Relaxed structures: Pnnm Ti2Se(010) on I4/m Ti4O5(101)

2 cells of Ti2Se(010) on 3 of Ti4O5(101), with [001] along [010]; the film is strained by −0.2% and −4.0% in the plane and +2.0% along its normal. The learned potential PET-MAD placed the film on the substrate, for up to three pairs of terminations. DFT then relaxed up to 6 Å on each side of the interface, with the rest of the substrate held and the rest of the film rigid, and the same atoms of each slab alone.

The interface (60 O, 24 Se and 96 Ti atoms), relaxed in r2SCAN+rVV10:
180
Lattice="-4.2584 5.03 0 -6.7829 -10.06 0 0 0 43.2" pbc="T T F"
O -7.583 -3.805 7.376
O -6.741 1.225 7.376
O -1.641 1.225 7.376
O -9.19 -6.285 8.035
O -8.349 -1.254 8.035
O -3.249 -1.254 8.035
Ti -7.633 -7.518 8.363
Ti -6.792 -2.488 8.363
Ti -1.692 -2.488 8.363
O -5.888 -8.493 8.636
Ti -8.552 -4.672 8.645
Ti -3.452 -4.672 8.645
O -5.047 -3.463 8.636
Ti -2.611 0.358 8.645
O -4.205 1.567 8.636
O -6.825 -5.84 9.164
O -5.984 -0.81 9.164
O -0.884 -0.81 9.164
Ti -5.137 -6.815 9.698
Ti -4.295 -1.785 9.698
Ti -3.454 3.245 9.698
O -7.695 -3.153 9.931
O -2.595 -3.153 9.931
O -1.753 1.877 9.931
Ti -6.794 -9.417 10.254
Ti -5.952 -4.387 10.254
Ti -5.111 0.643 10.254
O -9.202 -5.289 10.596
O -4.102 -5.289 10.596
O -3.26 -0.259 10.596
O -5.952 -7.78 11.324
O -5.111 -2.75 11.324
O -4.269 2.28 11.324
Ti -8.408 -3.796 11.779
Ti -3.308 -3.796 11.779
Ti -2.466 1.234 11.779
O -6.746 -4.938 12.076
O -5.904 0.092 12.076
O -0.804 0.092 12.076
Ti -5.072 -6.133 12.242
Ti -4.231 -1.103 12.242
Ti -3.389 3.927 12.242
O -8.517 -7.21 12.716
O -7.675 -2.18 12.716
O -2.575 -2.18 12.716
Ti -6.846 -8.246 13.097
Ti -6.004 -3.216 13.097
Ti -5.163 1.814 13.097
O -9.448 -4.466 13.383
O -4.348 -4.466 13.383
O -3.507 0.564 13.383
Ti -7.771 -5.641 13.711
Ti -6.929 -0.611 13.711
Ti -1.829 -0.611 13.711
O -5.964 -6.693 14.15
O -5.122 -1.663 14.15
O -4.281 3.367 14.15
O -6.811 -4.122 14.788
O -5.97 0.908 14.788
O -0.87 0.908 14.788
Ti -10.104 -5.175 15.228
Ti -5.004 -5.175 15.228
Ti -4.163 -0.145 15.228
O -7.575 -1.353 15.52
O -8.433 -6.369 15.571
O -2.495 -1.344 15.551
Ti -6.749 -7.616 15.798
Ti -5.908 -2.609 15.828
Ti -5.096 2.434 15.834
O -9.341 -3.603 16.197
O -4.243 -3.593 16.24
O -3.434 1.432 16.235
Ti -6.857 0.359 16.546
Ti -7.687 -4.663 16.576
Ti -1.802 0.367 16.596
O -4.357 4.162 16.842
O -6.015 -5.917 16.852
O -5.203 -0.919 16.9
Ti -8.568 -2.02 17.178
Ti -3.476 -2.009 17.276
Ti -2.692 2.986 17.282
O -7.674 -8.117 17.605
O -6.802 -3.078 17.628
O -6.007 1.898 17.627
O -8.495 -5.564 18.295
O -7.622 -0.515 18.281
O -2.545 -0.527 18.327
Ti -6.705 -6.601 18.688
Ti -5.008 3.447 18.651
O -9.223 -2.747 18.885
Ti -5.897 -1.597 18.854
O -4.194 -2.751 19.067
O -3.358 2.313 19.102
Ti -1.711 1.075 19.319
Ti -7.574 -4.081 19.366
Ti -6.838 0.981 19.497
O -5.042 -0.047 19.64
O -4.259 4.993 19.554
O -5.864 -5.126 19.674
Ti -8.425 -1.174 20.138
Ti -9.349 -6.046 20.223
O -1.766 -2.368 20.165
Ti -6.034 -8.493 20.378
O -6.93 -2.48 20.439
Ti -3.483 -1.232 20.39
O -7.666 -7.222 20.459
Ti -5.16 -3.524 20.687
Ti -4.438 1.476 20.711
Ti -6.273 -6.093 21.695
Se -2.206 0.648 21.924
Ti -7.983 -3.617 21.985
Se -4.163 3.423 22.263
Ti -8.539 -6.917 22.735
Ti -2.981 -4.003 22.672
Ti -5.072 -1.467 22.881
Ti -6.567 -9.312 22.955
Se -5.577 -4.005 23.227
Se -7.668 -1.434 23.261
Ti -2.191 -1.373 23.418
Ti -4.343 1.171 23.414
Se -6.575 -7.167 24.216
Se -8.71 -4.721 24.21
Ti -1.762 1.18 24.832
Ti -3.877 3.703 24.886
Ti -4.17 -2.988 25.225
Se -3.774 -0.514 25.207
Se -5.904 2.024 25.233
Ti -4.841 -5.662 25.284
Ti -6.992 -3.151 25.295
Ti -6.292 -0.447 25.254
Ti -5.93 -8.79 26.117
Ti -8.057 -6.291 26.113
Ti -3.848 1.597 26.744
Ti -1.716 -0.905 26.768
Ti -5.648 -4.234 27.54
Ti -2.802 -3.982 27.501
Ti -7.778 -1.719 27.54
Ti -4.931 -1.467 27.501
Se -6.028 -6.711 27.655
Se -8.157 -4.196 27.655
Ti -8.03 -8.405 28.041
Ti -10.159 -5.89 28.041
Se -3.18 0.027 28.63
Se -5.309 2.542 28.63
Ti -7.648 -5.921 29.447
Ti -9.778 -3.406 29.447
Se -4.283 -3.08 29.45
Se -6.412 -0.565 29.45
Ti -4.662 -5.553 29.928
Ti -6.791 -3.038 29.928
Ti -1.27 -0.522 30.282
Ti -3.399 1.993 30.282
Ti -4.246 -0.885 30.742
Ti -6.375 1.63 30.742
Se -7.682 -8.109 30.754
Se -9.811 -5.594 30.754
Se -6.574 -5.015 31.533
Se -8.703 -2.5 31.533
Ti -4.645 -3.38 32.142
Ti -6.774 -0.865 32.142
Se -2.617 -1.665 32.497
Se -4.746 0.85 32.497
Ti -6.184 -9.001 32.704
Ti -8.313 -6.486 32.704
Ti -2.241 0.813 32.691
Ti -4.37 3.328 32.691
Ti -5.143 -5.963 33.428
Ti -7.272 -3.448 33.428
Ti -2.54 -3.758 34.012
Ti -4.669 -1.243 34.012
Ti -1.532 -0.745 34.826
Ti -3.662 1.771 34.826
Ti -7.593 -8.034 34.878
Ti -9.722 -5.519 34.878
Ti -5.099 -3.767 35.05
Ti -7.229 -1.252 35.05
Se -7.116 -5.473 35.074
Se -9.245 -2.958 35.074
Se -3.3 -2.243 35.959
Se -5.429 0.272 35.959

The strained slab of Pnnm Ti2Se(010) alone (24 Se and 48 Ti atoms), relaxed in r2SCAN+rVV10:
72
Lattice="-4.2584 5.03 0 -6.7829 -10.06 0 0 0 28" pbc="T T F"
Se -2.199 0.971 7.011
Se -4.329 3.486 7.011
Ti -5.807 -6.401 7.156
Ti -7.937 -3.886 7.156
Ti -6.503 -9.149 7.672
Ti -8.633 -6.633 7.672
Ti -2.944 -3.977 8.065
Ti -5.073 -1.462 8.065
Se -5.566 -4.038 8.203
Se -7.695 -1.523 8.204
Ti -2.251 -1.23 8.362
Ti -4.379 1.284 8.362
Se -6.716 -7.172 9.277
Se -8.845 -4.657 9.277
Ti -1.873 1.246 9.777
Ti -4.002 3.761 9.776
Ti -4.259 -2.932 10.246
Ti -6.388 -0.416 10.246
Se -3.865 -0.439 10.189
Se -5.994 2.076 10.188
Ti -4.947 -5.674 10.31
Ti -7.076 -3.159 10.31
Ti -6.07 -8.784 11.142
Ti -8.199 -6.269 11.142
Ti -1.826 -0.869 11.73
Ti -3.955 1.646 11.73
Ti -5.754 -4.201 12.543
Ti -2.907 -3.95 12.503
Ti -7.883 -1.686 12.543
Ti -5.036 -1.435 12.503
Se -6.134 -6.679 12.658
Se -8.263 -4.164 12.658
Ti -8.136 -8.373 13.043
Ti -10.265 -5.857 13.043
Se -3.285 0.059 13.632
Se -5.415 2.574 13.632
Ti -7.754 -5.888 14.449
Ti -9.883 -3.373 14.449
Se -4.389 -3.047 14.452
Se -6.518 -0.532 14.452
Ti -4.767 -5.521 14.93
Ti -6.896 -3.006 14.93
Ti -1.376 -0.489 15.284
Ti -3.505 2.026 15.284
Ti -4.352 -0.853 15.744
Ti -6.481 1.662 15.744
Se -7.788 -8.076 15.756
Se -9.917 -5.561 15.756
Se -6.679 -4.982 16.535
Se -8.809 -2.467 16.535
Ti -4.751 -3.347 17.144
Ti -6.88 -0.832 17.144
Se -2.722 -1.633 17.499
Se -4.852 0.882 17.499
Ti -6.29 -8.969 17.706
Ti -8.419 -6.454 17.706
Ti -2.346 0.845 17.693
Ti -4.476 3.36 17.693
Ti -5.249 -5.931 18.43
Ti -7.378 -3.416 18.43
Ti -2.645 -3.726 19.014
Ti -4.774 -1.211 19.014
Ti -1.638 -0.712 19.828
Ti -3.767 1.803 19.828
Ti -7.699 -8.002 19.88
Ti -9.828 -5.487 19.88
Se -7.222 -5.441 20.076
Ti -5.205 -3.735 20.052
Se -9.351 -2.926 20.076
Ti -7.334 -1.22 20.052
Se -3.405 -2.211 20.961
Se -5.535 0.304 20.961

The interface (60 O, 24 Se and 96 Ti atoms), relaxed in r2SCAN+rVV10:
180
Lattice="-4.2584 5.03 0 -6.7829 -10.06 0 0 0 43.2" pbc="T T F"
O -7.583 -3.805 7.46
O -6.741 1.225 7.46
O -1.641 1.225 7.46
O -9.19 -6.285 8.119
O -8.349 -1.254 8.119
O -3.249 -1.254 8.119
Ti -7.633 -7.518 8.448
Ti -6.792 -2.488 8.448
Ti -1.692 -2.488 8.448
O -5.888 -8.493 8.72
Ti -8.552 -4.672 8.729
Ti -3.452 -4.672 8.729
O -5.047 -3.463 8.72
Ti -2.611 0.358 8.729
O -4.205 1.567 8.72
O -6.825 -5.84 9.248
O -5.984 -0.81 9.248
O -0.884 -0.81 9.248
Ti -5.137 -6.815 9.782
Ti -4.295 -1.785 9.782
Ti -3.454 3.245 9.782
O -7.695 -3.153 10.015
O -2.595 -3.153 10.015
O -1.753 1.877 10.015
Ti -6.794 -9.417 10.338
Ti -5.952 -4.387 10.338
Ti -5.111 0.643 10.338
O -9.202 -5.289 10.68
O -4.102 -5.289 10.68
O -3.26 -0.259 10.68
O -5.952 -7.78 11.408
O -5.111 -2.75 11.408
O -4.269 2.28 11.408
Ti -8.408 -3.796 11.863
Ti -3.308 -3.796 11.863
Ti -2.466 1.234 11.863
O -6.746 -4.938 12.161
O -5.904 0.092 12.161
O -0.804 0.092 12.161
Ti -5.072 -6.133 12.326
Ti -4.231 -1.103 12.326
Ti -3.389 3.927 12.326
O -8.517 -7.21 12.8
O -7.675 -2.18 12.8
O -2.575 -2.18 12.8
Ti -6.846 -8.246 13.181
Ti -6.004 -3.216 13.181
Ti -5.163 1.814 13.181
O -9.448 -4.466 13.468
O -4.348 -4.466 13.468
O -3.507 0.564 13.468
Ti -7.771 -5.641 13.795
Ti -6.929 -0.611 13.795
Ti -1.829 -0.611 13.795
O -5.964 -6.693 14.235
O -5.122 -1.663 14.235
O -4.281 3.367 14.235
O -6.811 -4.122 14.872
O -5.97 0.908 14.872
O -0.87 0.908 14.872
Ti -10.104 -5.175 15.312
Ti -5.004 -5.175 15.312
Ti -4.163 -0.145 15.312
O -8.437 -6.388 15.607
O -7.568 -1.321 15.644
O -2.481 -1.345 15.625
Ti -6.782 -7.634 15.914
Ti -5.887 -2.599 15.888
Ti -5.106 2.427 15.957
O -9.363 -3.603 16.285
O -4.225 -3.585 16.304
O -3.422 1.43 16.315
Ti -6.817 0.399 16.639
Ti -1.767 0.371 16.643
Ti -7.731 -4.675 16.651
O -6.022 -5.913 16.893
O -5.183 -0.898 16.976
O -4.346 4.148 17.005
Ti -8.6 -2.068 17.325
Ti -3.451 -1.987 17.34
Ti -2.63 2.994 17.317
O -7.698 -8.195 17.734
O -6.805 -3.077 17.67
O -5.981 1.96 17.775
O -7.63 -0.506 18.291
O -8.509 -5.596 18.361
O -2.472 -0.455 18.457
Ti -6.661 -6.672 18.681
Ti -5.88 -1.539 18.86
Ti -4.961 3.559 18.938
O -9.327 -2.828 19.1
O -4.202 -2.725 19.089
O -3.317 2.328 19.096
Ti -7.692 -4.054 19.338
Ti -6.82 1.005 19.493
O -5.947 -5.113 19.568
O -5.034 0.011 19.72
Ti -1.754 1.071 19.738
Ti -4.235 -6.183 20.113
O -0.05 0.009 20.16
O -7.591 -7.31 20.255
Ti -9.393 -6.186 20.34
O -6.919 -2.502 20.311
Ti -3.4 -1.114 20.298
O -1.734 -2.378 20.403
Ti -5.199 -3.668 20.626
Ti -4.283 1.568 20.716
Ti -5.903 -8.345 20.983
Se -3.252 -4.533 21.922
Se -5.153 -1.688 22.202
Ti -7.405 -3.148 22.276
Ti -0.734 -0.236 22.395
Ti -5.253 -5.962 22.695
Se -9.187 -5.069 22.781
Ti -3.007 2.465 22.942
Se -7.198 -7.66 23.04
Ti -5.825 2.215 22.996
Ti -3.464 -0.174 23.092
Ti -4.659 -3.424 23.887
Ti -6.808 -0.878 23.957
Ti -7.259 -5.501 24.494
Ti -9.37 -3.021 24.475
Ti -3.676 4.006 25.124
Ti -2.211 -1.331 25.22
Ti -4.364 1.227 25.228
Ti -1.522 1.411 25.176
Se -2.609 -3.789 25.394
Se -4.71 -1.266 25.459
Ti -4.641 -5.497 25.784
Ti -6.747 -2.978 25.783
Se -8.709 -4.606 26.346
Se -6.58 -7.132 26.355
Se -0.88 -0.164 27.135
Se -3.016 2.359 27.133
Ti -4.241 -3.03 27.186
Ti -6.383 -0.495 27.183
Ti -3.391 -0.122 27.643
Ti -5.52 2.393 27.643
Ti -6.784 -5.155 27.988
Ti -8.913 -2.64 27.988
Ti -7.64 -8.039 28.469
Ti -9.769 -5.524 28.469
Se -4.274 -5.197 28.469
Se -6.404 -2.682 28.469
Se -3.175 -2.089 29.291
Se -5.304 0.426 29.291
Ti -1.24 -0.458 29.877
Ti -3.369 2.057 29.877
Se -6.022 -8.832 30.263
Se -8.151 -6.317 30.263
Ti -5.641 -6.353 30.377
Ti -7.771 -3.838 30.377
Ti -4.922 -3.583 30.417
Ti -7.051 -1.068 30.417
Ti -3.844 -0.504 31.186
Ti -5.973 2.011 31.186
Ti -8.107 -8.436 31.75
Ti -10.236 -5.921 31.75
Ti -6.995 -5.336 32.635
Ti -4.172 -5.103 32.627
Ti -9.124 -2.821 32.635
Ti -6.301 -2.588 32.627
Se -3.778 -2.609 32.694
Se -5.907 -0.094 32.694
Ti -1.792 -0.929 33.134
Ti -3.922 1.586 33.134
Se -6.643 -9.354 33.614
Se -8.772 -6.839 33.614
Ti -4.273 -0.87 34.489
Ti -6.402 1.645 34.489
Se -5.447 -6.187 34.738
Se -7.577 -3.672 34.738
Ti -4.98 -3.63 34.788
Ti -7.109 -1.115 34.788
Ti -1.824 1.199 35.141
Ti -3.954 3.714 35.141
Ti -7.868 -6.082 35.707
Ti -9.998 -3.567 35.707
Se -2.155 -1.238 35.885
Se -4.284 1.277 35.885

The strained slab of Pnnm Ti2Se(010) alone (24 Se and 48 Ti atoms), relaxed in r2SCAN+rVV10:
72
Lattice="-4.2584 5.03 0 -6.7829 -10.06 0 0 0 28" pbc="T T F"
Se -3.261 -4.287 7.001
Se -5.392 -1.77 7.001
Se -7.075 -7.513 7.829
Se -9.205 -4.997 7.829
Ti -5.086 -5.803 7.869
Ti -7.187 -3.321 7.87
Ti -0.777 -0.023 8.071
Ti -2.907 2.492 8.069
Ti -3.628 -0.273 8.152
Ti -5.752 2.235 8.152
Ti -4.66 -3.311 8.943
Ti -6.796 -0.802 8.945
Ti -7.267 -5.516 9.533
Ti -9.385 -2.991 9.531
Ti -1.541 1.492 10.241
Ti -3.67 4.006 10.241
Ti -2.244 -1.265 10.292
Ti -4.375 1.249 10.295
Se -2.619 -3.743 10.495
Se -4.748 -1.228 10.495
Ti -4.644 -5.458 10.848
Ti -6.774 -2.942 10.847
Se -6.582 -7.096 11.42
Se -8.713 -4.579 11.42
Se -0.902 -0.127 12.226
Se -3.032 2.388 12.226
Ti -4.261 -2.975 12.261
Ti -6.391 -0.461 12.261
Ti -3.405 -0.086 12.721
Ti -5.534 2.429 12.721
Ti -6.798 -5.119 13.066
Ti -8.928 -2.604 13.066
Ti -7.655 -8.003 13.548
Ti -9.784 -5.488 13.548
Se -4.289 -5.161 13.547
Se -6.418 -2.646 13.547
Se -3.189 -2.053 14.369
Se -5.319 0.462 14.369
Ti -1.254 -0.422 14.956
Ti -3.383 2.093 14.956
Se -6.036 -8.796 15.342
Se -8.165 -6.281 15.342
Ti -5.656 -6.317 15.455
Ti -7.785 -3.802 15.455
Ti -4.936 -3.547 15.496
Ti -7.065 -1.032 15.496
Ti -3.859 -0.468 16.264
Ti -5.988 2.047 16.264
Ti -8.121 -8.399 16.828
Ti -10.251 -5.885 16.828
Ti -7.01 -5.3 17.714
Ti -4.186 -5.067 17.705
Ti -9.139 -2.785 17.714
Ti -6.315 -2.552 17.705
Se -3.793 -2.573 17.773
Se -5.922 -0.058 17.773
Ti -1.807 -0.892 18.213
Ti -3.936 1.623 18.213
Se -6.658 -9.318 18.693
Se -8.787 -6.803 18.693
Ti -4.288 -0.834 19.567
Ti -6.417 1.681 19.567
Se -5.462 -6.151 19.817
Se -7.591 -3.636 19.817
Ti -4.994 -3.594 19.866
Ti -7.123 -1.079 19.866
Ti -1.839 1.235 20.219
Ti -3.968 3.75 20.219
Ti -7.883 -6.046 20.785
Ti -10.012 -3.531 20.785
Se -2.169 -1.202 20.963
Se -4.298 1.313 20.963

The interface (60 O, 24 Se and 96 Ti atoms), relaxed in r2SCAN+rVV10:
180
Lattice="-4.2584 5.03 0 -6.7829 -10.06 0 0 0 43.2" pbc="T T F"
O -9.161 -6.321 7.54
O -8.32 -1.291 7.54
O -3.22 -1.291 7.54
O -5.853 -8.587 8.019
Ti -7.553 -7.495 8.017
O -5.011 -3.557 8.019
Ti -6.712 -2.466 8.017
O -4.17 1.473 8.019
Ti -5.87 2.564 8.017
Ti -8.567 -4.752 8.422
Ti -3.467 -4.752 8.422
Ti -2.625 0.278 8.422
O -6.823 -5.807 8.755
O -5.982 -0.777 8.755
O -0.882 -0.777 8.755
Ti -5.184 -6.936 9.074
Ti -4.343 -1.907 9.074
Ti -3.501 3.124 9.074
O -7.767 -3.063 9.569
O -2.667 -3.063 9.569
O -1.825 1.967 9.569
Ti -6.881 -9.228 9.719
Ti -6.04 -4.198 9.719
Ti -5.198 0.832 9.719
O -9.39 -5.321 10.185
O -4.29 -5.321 10.185
O -3.448 -0.291 10.185
O -5.925 -7.738 10.873
O -5.083 -2.708 10.873
O -4.242 2.322 10.873
Ti -8.414 -3.804 11.332
Ti -3.314 -3.804 11.332
Ti -2.472 1.226 11.332
O -6.723 -4.936 11.607
O -5.882 0.094 11.607
O -0.782 0.094 11.607
Ti -5.057 -6.18 11.936
Ti -4.216 -1.15 11.936
Ti -3.374 3.88 11.936
O -8.516 -7.234 12.303
O -7.675 -2.204 12.303
O -2.575 -2.204 12.303
Ti -6.846 -8.246 12.656
Ti -6.004 -3.216 12.656
Ti -5.163 1.814 12.656
O -9.448 -4.466 12.943
O -4.348 -4.466 12.943
O -3.507 0.564 12.943
Ti -7.771 -5.641 13.27
Ti -6.929 -0.611 13.27
Ti -1.829 -0.611 13.27
O -5.964 -6.693 13.71
O -5.122 -1.663 13.71
O -4.281 3.367 13.71
O -6.811 -4.122 14.348
O -5.97 0.908 14.348
O -0.87 0.908 14.348
Ti -10.104 -5.175 14.787
Ti -5.004 -5.175 14.787
Ti -4.163 -0.145 14.787
O -8.427 -6.349 15.115
O -7.585 -1.319 15.115
O -2.486 -1.319 15.115
Ti -6.79 -7.635 15.45
Ti -5.913 -2.6 15.395
Ti -5.071 2.447 15.368
O -9.353 -3.619 15.771
O -4.224 -3.604 15.79
O -3.408 1.434 15.797
Ti -1.751 0.395 16.149
Ti -7.678 -4.655 16.166
Ti -6.851 0.357 16.181
O -5.177 -0.88 16.424
O -4.338 4.172 16.412
O -6.01 -5.956 16.471
Ti -8.544 -2.102 16.785
Ti -3.501 -2.028 16.825
Ti -2.668 2.992 16.855
O -5.921 1.97 17.128
O -6.691 -3.108 17.159
O -7.683 -8.15 17.272
O -8.507 -5.584 17.867
O -7.676 -0.588 17.853
O -2.548 -0.515 17.869
Ti -5.818 -1.488 18.289
Ti -4.964 3.539 18.267
Ti -6.715 -6.61 18.363
O -9.318 -2.786 18.57
O -4.147 -2.693 18.637
Ti -7.62 -3.949 18.725
O -3.348 2.297 18.684
Ti -6.673 1.014 18.762
Ti -1.746 0.998 19.003
O -4.978 0.067 19.189
O -6.821 -10.001 19.313
O -5.988 -5.03 19.355
Ti -9.509 -6.08 19.747
O -1.691 -2.339 19.722
Ti -4.328 -6.229 19.767
O -6.861 -2.381 19.849
Ti -3.397 -1.059 19.828
O -7.768 -7.279 20.103
Ti -5.095 -3.528 20.296
Ti -6.016 -8.46 20.372
O -3.378 -4.628 20.358
Ti -4.31 1.675 20.406
O -8.383 -4.553 20.452
O -2.53 0.587 20.86
Ti -6.627 -5.681 21.336
Ti -7.99 -2.991 21.683
Se -5.259 -0.165 22.043
Se -2.994 -2.48 22.084
Ti -2.061 2.311 22.067
Ti -3.507 -5.002 22.336
Ti -4.178 4.688 22.575
Ti -5.416 -2.555 22.75
Se -6.358 -7.817 22.925
Ti -2.877 -0.191 23.016
Se -8.506 -5.309 23.148
Ti -5.048 2.084 23.214
Se -5.378 -4.691 23.993
Se -7.529 -2.05 23.995
Ti -3.442 -2.972 24.647
Ti -5.58 -0.43 24.649
Ti -1.023 1.199 24.899
Se -1.44 -1.271 24.968
Se -3.56 1.179 25.049
Ti -3.144 3.645 24.989
Ti -7.106 -6.188 25.103
Ti -9.25 -3.633 25.067
Ti -3.935 -5.564 25.91
Ti -6.045 -3.061 25.883
Ti -3.508 -0.912 26.549
Ti -5.631 1.63 26.524
Ti -6.346 -7.635 27.309
Ti -8.476 -5.12 27.309
Ti -0.281 -0.341 27.27
Ti -2.41 2.174 27.27
Se -5.969 -5.154 27.424
Se -8.098 -2.639 27.424
Ti -3.969 -3.459 27.81
Ti -6.098 -0.944 27.81
Se -2.044 -1.821 28.399
Se -4.173 0.694 28.399
Se -7.71 -8.791 29.218
Se -9.839 -6.276 29.218
Ti -4.353 -5.94 29.216
Ti -6.482 -3.425 29.216
Ti -7.337 -6.31 29.697
Ti -9.466 -3.795 29.697
Ti -3.947 -1.28 30.05
Ti -6.076 1.235 30.05
Se -4.318 -3.753 30.523
Se -6.447 -1.238 30.523
Ti -0.968 -0.92 30.511
Ti -3.097 1.595 30.511
Se -5.423 -6.851 31.302
Se -7.553 -4.336 31.302
Ti -7.354 -8.483 31.911
Ti -9.483 -5.968 31.911
Se -2.597 -0.141 32.266
Se -4.726 2.374 32.266
Ti -3.685 -5.378 32.473
Ti -5.814 -2.863 32.473
Ti -2.974 -2.618 32.46
Ti -5.103 -0.103 32.46
Ti -6.853 -5.903 33.196
Ti -8.982 -3.388 33.196
Ti -0.545 -0.562 33.781
Ti -2.674 1.953 33.781
Ti -4.406 -3.829 34.647
Ti -6.535 -1.314 34.647
Ti -3.684 -1.059 34.595
Ti -5.813 1.456 34.595
Ti -6.897 -8.099 34.819
Se -4.881 -6.392 34.843
Ti -9.026 -5.584 34.819
Se -7.011 -3.877 34.843
Se -1.914 0.437 35.728
Se -4.043 2.952 35.728
